Relaxed structures: Ga2S2Se

In Ga2S2Se, every Ga atom was replaced by Al or In. Each began in the structure of Ga2S2Se, and the atoms and the lattice relaxed within its symmetry.

Ga2S2Se (Imm2), relaxed in r2SCAN:
{"group": "Imm2", "cell": {"a": 3.703, "b": 11.453, "c": 5.407}, "sites": [["Ga", "4d", 0, 0.1619, 0.0002], ["S", "4d", 0, 0.331, 0.2389], ["Se", "2a", 0, 0, 0.2599]]}

Ga2S2Se (Imm2), relaxed in PBEsol:
{"group": "Imm2", "cell": {"a": 3.675, "b": 11.33, "c": 5.334}, "sites": [["Ga", "4d", 0, 0.1618, 0.9988], ["S", "4d", 0, 0.3355, 0.7674], ["Se", "2a", 0, 0, 0.7294]]}

Al2S2Se (Imm2), relaxed in PBEsol:
{"group": "Imm2", "cell": {"a": 3.669, "b": 11.33, "c": 5.355}, "sites": [["Al", "4d", 0, 0.1618, 0.999], ["S", "4d", 0, 0.3307, 0.2392], ["Se", "2a", 0, 0, 0.2619]]}

In2S2Se (Imm2), relaxed in PBEsol:
{"group": "Imm2", "cell": {"a": 3.936, "b": 12.168, "c": 5.557}, "sites": [["In", "4d", 0, 0.159, 0.0029], ["S", "4d", 0, 0.3399, 0.2206], ["Se", "2a", 0, 0, 0.2913]]}

Al2S2Se (Imm2), held on the lattice of Ga2S2Se, relaxed in r2SCAN:
{"group": "Imm2", "cell": {"a": 3.703, "b": 11.454, "c": 5.407}, "sites": [["Al", "4d", 0, 0.1622, 0.9979], ["S", "4d", 0, 0.326, 0.246], ["Se", "2a", 0, 0, 0.2504]]}

Al2S2Se (Imm2), held on the lattice of Ga2S2Se, relaxed in PBEsol:
{"group": "Imm2", "cell": {"a": 3.674, "b": 11.331, "c": 5.337}, "sites": [["Al", "4d", 0, 0.1617, 0.0011], ["S", "4d", 0, 0.3308, 0.7613], ["Se", "2a", 0, 0, 0.7372]]}
